Relaxed structures: P21/c SrBiO3(011) on F-43m SiC(111)A

1 cell of SrBiO3(011) on 8 of SiC(111)A, with [100] along [10-1]; the film is strained by +3.6% and +1.9% in the plane and −2.2% along its normal. The learned potential PET-MAD placed the film on the substrate, for up to three pairs of terminations. DFT then relaxed up to 6 Å on each side of the interface, with the rest of the substrate held and the rest of the film rigid, and the same atoms of each slab alone.

The interface (20 Bi, 72 C, 60 O, 72 Si and 20 Sr atoms), relaxed in r2SCAN+rVV10:
244
Lattice="6.1523 0 0 0 10.6561 0 0 0 60.48" pbc="T T F"
Si 0.001 1.778 6.942
Si 3.077 7.106 6.942
C 0 0.112 7.853
C 1.443 2.611 7.854
C 4.71 2.61 7.856
C 3.076 5.44 7.853
C 1.634 7.938 7.856
C 4.519 7.939 7.854
C 3.075 0.001 7.997
C 6.151 5.329 7.997
Si 3.076 3.552 8.206
Si -0.001 8.88 8.206
Si 1.622 0.84 8.554
Si 4.528 0.838 8.555
Si 0.001 3.652 8.556
Si 1.452 6.166 8.555
Si 4.698 6.168 8.554
Si 3.077 8.98 8.556
C 3.078 3.552 10.256
C 0.001 8.88 10.256
C 1.529 0.894 10.43
C 4.625 0.893 10.431
C 0.001 3.541 10.431
C 1.549 6.221 10.431
C 4.606 6.222 10.43
C 3.077 8.869 10.431
Si 0 1.775 11.028
Si 3.077 1.789 10.995
Si 1.55 4.432 10.996
Si 4.603 4.433 10.995
Si 0.001 7.117 10.995
Si 3.077 7.103 11.028
Si 1.527 9.761 10.995
Si 4.627 9.761 10.996
C 0 1.776 12.89
C 3.076 1.776 12.89
C 1.538 4.44 12.89
C 4.614 4.44 12.89
C 0 7.104 12.89
C 3.076 7.104 12.89
C 1.538 9.768 12.89
C 4.614 9.768 12.89
Si 0 0 13.518
Si 3.076 0 13.518
Si 1.538 2.664 13.518
Si 4.614 2.664 13.518
Si 0 5.328 13.518
Si 3.076 5.328 13.518
Si 1.538 7.992 13.518
Si 4.614 7.992 13.518
C 0 0 15.402
C 3.076 0 15.402
C 1.538 2.664 15.402
C 4.614 2.664 15.402
C 0 5.328 15.402
C 3.076 5.328 15.402
C 1.538 7.992 15.402
C 4.614 7.992 15.402
Si 1.538 0.888 16.03
Si 4.614 0.888 16.03
Si 0 3.552 16.03
Si 3.076 3.552 16.03
Si 1.538 6.216 16.03
Si 4.614 6.216 16.03
Si 0 8.88 16.03
Si 3.076 8.88 16.03
C 1.538 0.888 17.914
C 4.614 0.888 17.914
C 0 3.552 17.914
C 3.076 3.552 17.914
C 1.538 6.216 17.914
C 4.614 6.216 17.914
C 0 8.88 17.914
C 3.076 8.88 17.914
Si 0 1.776 18.542
Si 3.076 1.776 18.542
Si 1.538 4.44 18.542
Si 4.614 4.44 18.542
Si 0 7.104 18.542
Si 3.076 7.104 18.542
Si 1.538 9.768 18.542
Si 4.614 9.768 18.542
C 0 1.776 20.425
C 3.076 1.776 20.425
C 1.538 4.44 20.425
C 4.614 4.44 20.425
C 0 7.104 20.425
C 3.076 7.104 20.425
C 1.538 9.768 20.425
C 4.614 9.768 20.425
Si 0 0 21.053
Si 3.076 0 21.053
Si 1.538 2.664 21.053
Si 4.614 2.664 21.053
Si 0 5.328 21.053
Si 3.076 5.328 21.053
Si 1.538 7.992 21.053
Si 4.614 7.992 21.053
C 0 0 22.937
C 3.076 0 22.937
C 1.538 2.664 22.937
C 4.614 2.664 22.937
C 0 5.328 22.937
C 3.076 5.328 22.937
C 1.538 7.992 22.937
C 4.614 7.992 22.937
Si 1.541 0.889 23.56
Si 4.61 0.89 23.564
Si 0.003 3.547 23.555
Si 3.078 3.552 23.567
Si 1.539 6.218 23.582
Si 4.615 6.215 23.581
Si 3.077 8.88 23.554
Si 6.148 8.883 23.574
C 1.543 0.888 25.435
C 4.601 0.899 25.443
C 0.014 3.535 25.42
C 3.073 8.879 25.42
C 3.085 3.551 25.451
C 1.541 6.221 25.485
C 4.62 6.207 25.485
C 6.133 8.89 25.468
Si 0.002 1.746 26.07
Si 3.065 1.784 26.094
Si 1.543 4.421 26.077
Si 4.641 4.405 26.079
Si 3.088 7.123 26.106
Si 6.149 7.119 26.117
Si 1.533 9.778 26.058
Si 4.59 9.799 26.087
C 0.001 1.779 27.922
C 1.455 4.341 27.928
C 4.802 4.278 27.938
C 1.654 9.736 27.899
C 4.409 9.79 27.947
C 3.041 1.813 27.983
C 6.145 7.13 28.008
C 3.106 7.279 27.982
Si 2.977 0.099 28.649
Si 0.044 5.319 28.6
Si 4.628 2.505 28.654
Si 1.489 2.602 28.689
Si 1.513 8.044 28.656
Si 4.66 8.103 28.707
Bi 3.174 5.246 28.981
O 0.07 5.409 30.216
O 2.738 0.14 30.262
O 4.611 2.352 30.282
O 1.394 2.611 30.31
O 1.514 8.08 30.288
O 4.724 8.313 30.324
Sr 6.13 0.039 30.608
Sr 1.997 6.012 31.569
Bi 5.622 3.781 31.834
Bi 3.025 9.177 31.794
Sr 2.716 1.89 32.316
O 4.508 10.587 32.533
O 3.63 4.228 32.709
O 1.3 10.064 32.838
O 3.233 7.393 33.195
O 0.253 2.259 33.278
O 0.654 5.286 33.374
Sr 5.68 7.478 33.558
Bi 5.837 0.419 34.275
Bi 2.703 5.53 34.489
O 3.974 1.448 35.153
Sr 5.82 3.678 35.396
O 5.247 8.925 35.471
O 1.478 7.073 35.632
O 4.73 6.013 35.694
Sr 2.755 9.311 35.836
O 2.178 3.885 35.868
O 1.057 1.058 36.138
Bi 2.803 2.089 36.831
Bi 5.881 7.417 36.83
O 4.55 3.123 37.523
O 3.434 0.3 37.801
Sr 2.853 5.518 37.828
O 4.127 7.762 38.02
O 0.884 8.828 37.955
O 0.364 5.92 38.198
Sr 5.939 0.5 38.266
O 1.632 2.728 38.509
Bi 5.879 3.912 39.259
Bi 2.805 9.242 39.258
O 3.974 5.099 40.006
Sr 5.82 7.329 40.248
O 5.247 1.919 40.323
O 1.478 0.068 40.485
O 4.73 9.663 40.547
Sr 2.755 2.306 40.689
O 2.178 7.536 40.721
O 1.057 4.709 40.991
Bi 5.881 0.412 41.683
Bi 2.803 5.739 41.684
O 4.55 6.774 42.376
O 3.434 3.951 42.654
Sr 2.853 9.169 42.68
O 0.884 1.822 42.807
O 4.127 0.756 42.873
Sr 5.939 4.15 43.119
O 0.364 9.57 43.051
O 1.632 6.379 43.362
Bi 2.805 2.236 44.11
Bi 5.879 7.562 44.112
O 3.974 8.749 44.858
Sr 5.82 0.323 45.101
O 5.247 5.57 45.176
O 1.478 3.718 45.337
O 4.73 2.658 45.4
Sr 2.755 5.957 45.542
O 2.178 0.53 45.574
O 1.057 8.359 45.843
Bi 5.881 4.062 46.536
Bi 2.803 9.39 46.537
O 4.55 10.425 47.229
Sr 2.853 2.163 47.533
O 3.434 7.601 47.507
O 4.127 4.407 47.726
O 0.884 5.473 47.66
O 0.364 2.565 47.904
Sr 5.939 7.801 47.972
O 1.632 10.03 48.215
Bi 5.931 0.532 48.923
Bi 2.795 5.902 48.885
O 4.135 2.021 49.818
Sr 5.761 4.048 49.971
O 4.736 6.361 50.082
O 5.296 9.381 50.149
O 1.429 7.259 50.165
O 2.101 4.134 50.415
O 1.262 1.059 50.583
Sr 2.736 9.527 50.735
Bi 2.734 2.393 51.358
Bi 5.819 7.659 51.395
Sr 2.69 6.1 52.166
O 4.072 3.949 52.336
Sr 5.894 0.334 52.443
O 3.489 0.864 52.437
O 4.089 8.033 52.38
O 0.947 8.846 52.44
O 0.28 5.767 52.499
O 0.768 2.716 52.719
Bi 5.733 4.15 53.59

The strained slab of P21/c SrBiO3(011) alone (20 Bi, 60 O and 20 Sr atoms), relaxed in r2SCAN+rVV10:
100
Lattice="6.1523 0 0 0 10.6561 0 0 0 38.4" pbc="T T F"
Bi 2.868 2.165 7.315
O 3.938 8.728 7.944
O 5.04 5.134 8.085
Sr 5.806 10.333 8.277
O 2.065 0.607 8.444
O 1.808 3.59 8.39
O 4.603 2.131 8.486
Sr 2.764 6.052 8.485
O 1.041 8.357 8.877
Bi 5.838 3.884 9.421
Bi 2.775 9.268 9.505
O 4.509 10.264 10.322
O 0.916 5.33 10.463
O 3.38 7.425 10.496
Sr 2.801 2.03 10.589
O 0.315 2.406 10.76
O 4.21 4.221 10.79
Sr 5.879 7.532 10.844
O 1.701 10.087 11.133
Bi 5.85 0.378 11.943
Bi 2.814 5.703 11.883
O 3.989 1.569 12.65
Sr 5.834 3.8 12.893
O 5.261 9.046 12.968
O 1.492 7.194 13.129
O 4.744 6.134 13.192
Sr 2.769 9.433 13.334
O 2.192 4.006 13.365
O 1.071 1.179 13.635
Bi 2.818 2.21 14.329
Bi 5.896 7.538 14.328
O 4.564 3.245 15.021
O 3.449 0.421 15.299
Sr 2.867 5.639 15.325
O 4.141 7.883 15.518
O 0.899 8.949 15.452
O 0.378 6.041 15.696
Sr 5.953 0.621 15.763
O 1.647 2.849 16.007
Bi 5.893 4.033 16.756
Bi 2.819 9.363 16.755
O 3.989 5.22 17.503
Sr 5.834 7.45 17.746
O 5.261 2.041 17.821
O 1.492 0.189 17.982
O 4.744 9.784 18.044
Sr 2.769 2.427 18.186
O 2.192 7.657 18.218
O 1.071 4.83 18.488
Bi 5.896 0.533 19.18
Bi 2.818 5.861 19.181
O 4.564 6.895 19.873
O 3.449 4.072 20.151
Sr 2.867 9.29 20.178
O 0.899 1.943 20.305
O 4.141 0.878 20.37
O 0.378 9.692 20.548
Sr 5.953 4.271 20.616
O 1.647 6.5 20.86
Bi 2.819 2.358 21.608
Bi 5.893 7.684 21.609
O 3.989 8.871 22.356
Sr 5.834 0.445 22.599
O 5.261 5.691 22.674
O 1.492 3.839 22.835
O 4.744 2.779 22.897
Sr 2.769 6.078 23.039
O 2.192 0.651 23.071
O 1.071 8.481 23.341
Bi 5.896 4.184 24.033
Bi 2.818 9.511 24.034
O 4.564 10.546 24.726
Sr 2.867 2.284 25.03
O 3.449 7.723 25.004
O 4.141 4.528 25.223
O 0.899 5.594 25.157
O 0.378 2.686 25.401
Sr 5.953 7.922 25.469
O 1.647 10.151 25.712
Bi 5.946 0.653 26.421
Bi 2.809 6.024 26.382
O 4.15 2.143 27.316
Sr 5.775 4.169 27.468
O 4.75 6.483 27.579
O 5.31 9.503 27.646
O 1.443 7.38 27.663
O 2.116 4.255 27.912
O 1.277 1.18 28.08
Sr 2.751 9.648 28.233
Bi 2.748 2.514 28.856
Bi 5.833 7.78 28.892
Sr 2.705 6.221 29.664
O 4.086 4.07 29.834
Sr 5.908 0.455 29.941
O 3.504 0.986 29.934
O 4.104 8.154 29.878
O 0.961 8.967 29.938
O 0.295 5.888 29.996
O 0.782 2.837 30.217
Bi 5.748 4.271 31.087
